Relaxed surfaces of SrSi2 (Pnma)

Miller indices refer to the conventional cell with roughly a = 8.6 Å, b = 6.5 Å, c = 11.1 Å. A slab's termination, or an adsorbate's site, needn't be the most stable one. Unless it was free, the lattice is the bulk crystal's, which may come from another functional.

A (001) slab (16 Si and 8 Sr atoms), relaxed in r2SCAN:
24
Lattice="6.5042 0 0 0 8.576 0 0 0 25.3875" pbc="T T F"
Sr 1.626 4.584 7.959
Si 3.691 6.91 8.21
Si 6.065 6.91 8.21
Si 4.878 4.888 8.764
Sr 4.878 1.169 9.087
Si 1.626 1.798 9.444
Si 4.878 6.725 10.306
Sr 1.626 7.253 10.915
Si 1.626 3.688 10.982
Si 0.441 1.692 11.523
Si 2.811 1.692 11.523
Sr 4.878 4.148 12.1
Sr 4.878 8.436 13.288
Si 0.441 5.98 13.865
Si 2.811 5.98 13.865
Si 1.626 7.976 14.406
Sr 1.626 2.965 14.472
Si 4.878 2.437 15.081
Si 1.626 6.086 15.943
Sr 4.878 5.458 16.3
Si 4.878 0.6 16.623
Si 3.691 2.622 17.178
Si 6.065 2.622 17.178
Sr 1.626 0.296 17.428

A (210) slab (48 Si and 24 Sr atoms), relaxed in r2SCAN:
72
Lattice="11.145 0 0 0 15.581 0 0 0 26.4041" pbc="T T F"
Si 3.697 6.703 7.713
Si 1.875 14.493 7.713
Si 5.793 7.608 8.238
Si 10.924 15.399 8.238
Sr 3.632 3.708 8.7
Sr 1.94 11.499 8.7
Si 1.785 0.961 8.94
Si 3.787 8.751 8.94
Si 6.781 3.007 9.252
Si 9.936 10.798 9.252
Sr 1.157 7.001 9.566
Sr 4.416 14.792 9.566
Si 4.432 6.711 10.052
Si 1.14 14.501 10.052
Si 7.191 0.898 10.246
Sr 10.115 2.246 10.151
Si 9.527 8.689 10.246
Sr 6.603 10.036 10.151
Sr 7.541 6.023 10.524
Sr 9.176 13.813 10.524
Si 5.202 2.055 10.871
Si 0.371 9.846 10.871
Si 1.588 4.238 11.141
Si 3.984 12.028 11.141
Si 7.241 2.891 11.625
Si 9.477 10.682 11.625
Si 10.585 5.137 11.788
Si 6.133 12.927 11.788
Sr 2.279 1.085 12.196
Sr 3.294 8.876 12.196
Si 1.467 6.131 12.617
Si 4.106 13.921 12.617
Si 10.346 0.755 13.037
Sr 4.431 4.525 12.956
Si 6.372 8.546 13.037
Sr 1.141 12.316 12.956
Sr 6.714 0.195 13.448
Si 0.799 3.965 13.367
Sr 10.004 7.986 13.448
Si 4.773 11.756 13.367
Si 7.039 6.38 13.787
Si 9.678 14.171 13.787
Sr 8.866 3.635 14.208
Sr 7.851 11.425 14.208
Si 5.012 7.374 14.616
Si 0.56 15.165 14.616
Si 3.904 1.829 14.779
Si 1.668 9.62 14.779
Si 9.557 0.483 15.263
Si 7.161 8.273 15.263
Si 5.943 2.665 15.533
Si 10.774 10.456 15.533
Sr 1.969 6.488 15.88
Sr 3.604 14.278 15.88
Si 3.954 3.822 16.158
Si 1.618 11.613 16.158
Sr 1.03 2.475 16.253
Sr 4.542 10.265 16.253
Si 10.005 5.8 16.352
Si 6.713 13.59 16.352
Sr 6.729 5.51 16.838
Sr 9.988 13.3 16.838
Si 4.363 1.713 17.152
Si 1.209 9.504 17.152
Si 9.36 3.76 17.464
Si 7.358 11.55 17.464
Sr 7.513 1.012 17.704
Sr 9.205 8.802 17.704
Si 0.221 4.903 18.166
Si 5.352 12.693 18.166
Si 9.27 5.808 18.691
Si 7.448 13.599 18.691

A (010) slab (32 Si and 16 Sr atoms), relaxed in r2SCAN:
48
Lattice="8.576 0 0 0 11.145 0 0 0 27.5446" pbc="T T F"
Si 1.513 1.556 7.69
Si 5.801 4.016 7.69
Si 3.529 0.873 8.731
Si 7.817 4.7 8.731
Si 5.83 6.101 8.843
Si 1.542 10.617 8.843
Sr 7.172 1.386 8.906
Sr 2.884 4.186 8.906
Sr 8.552 7.752 9.149
Sr 4.264 8.966 9.149
Si 1.665 1.457 10.15
Si 5.953 4.115 10.15
Si 2.504 7.046 10.865
Si 6.792 9.671 10.865
Sr 4.136 2.203 12.123
Sr 8.424 3.37 12.123
Si 6.814 0.494 12.158
Si 2.526 5.079 12.158
Si 0.598 6.535 12.231
Sr 5.644 6.617 12.166
Sr 1.356 10.101 12.166
Si 4.886 10.182 12.231
Si 2.647 7.196 13.257
Si 6.935 9.522 13.257
Si 1.641 1.623 14.287
Si 5.929 3.949 14.287
Si 3.69 0.963 15.314
Si 7.978 4.61 15.314
Sr 7.22 1.044 15.378
Sr 2.932 4.528 15.378
Si 6.05 6.066 15.386
Sr 0.152 7.775 15.421
Sr 4.44 8.942 15.421
Si 1.762 10.651 15.386
Si 1.784 1.474 16.679
Si 6.072 4.099 16.679
Si 2.623 7.03 17.395
Si 6.911 9.688 17.395
Sr 4.312 2.179 18.396
Sr 0.024 3.393 18.396
Sr 5.692 6.959 18.639
Sr 1.404 9.759 18.639
Si 7.034 0.528 18.702
Si 2.746 5.044 18.702
Si 0.759 6.445 18.813
Si 5.047 10.272 18.813
Si 2.775 7.129 19.854
Si 7.063 9.589 19.854

A (100) slab (32 Si and 16 Sr atoms), relaxed in r2SCAN:
48
Lattice="6.5042 0 0 0 11.145 0 0 0 32.7915" pbc="T T F"
Sr 4.878 7.749 7.915
Si 4.878 4.647 8.432
Si 1.626 0.452 9.35
Si 0.434 9.53 9.357
Si 2.818 9.53 9.357
Sr 4.878 1.235 9.478
Si 3.649 4.047 10.387
Si 6.107 4.047 10.387
Si 4.878 6.047 10.458
Sr 1.626 6.622 10.898
Si 1.626 10.156 11.346
Sr 4.878 8.953 11.96
Sr 1.626 2.207 12.126
Si 4.878 0.968 12.723
Sr 4.878 4.518 13.429
Si 1.626 5.138 13.87
Si 0.43 7.201 13.85
Si 2.822 7.201 13.85
Si 3.68 1.612 14.682
Si 6.076 1.612 14.682
Si 4.878 10.691 14.659
Sr 1.626 10.097 15.041
Si 1.626 6.546 15.821
Sr 4.878 7.788 16.289
Sr 1.626 3.357 16.502
Si 4.878 4.599 16.97
Sr 4.878 1.048 17.751
Si 1.626 0.454 18.133
Si 0.428 9.533 18.109
Si 2.824 9.533 18.109
Si 3.683 3.944 18.941
Si 6.074 3.944 18.941
Si 4.878 6.007 18.922
Sr 1.626 6.627 19.363
Si 1.626 10.177 20.068
Sr 4.878 8.938 20.666
Sr 1.626 2.192 20.832
Si 4.878 0.989 21.445
Sr 4.878 4.523 21.894
Si 1.626 5.098 22.333
Si 0.397 7.098 22.405
Si 2.855 7.098 22.405
Sr 1.626 9.91 23.313
Si 3.686 1.615 23.434
Si 6.071 1.615 23.434
Si 4.878 10.693 23.442
Si 1.626 6.498 24.36
Sr 1.626 3.395 24.877
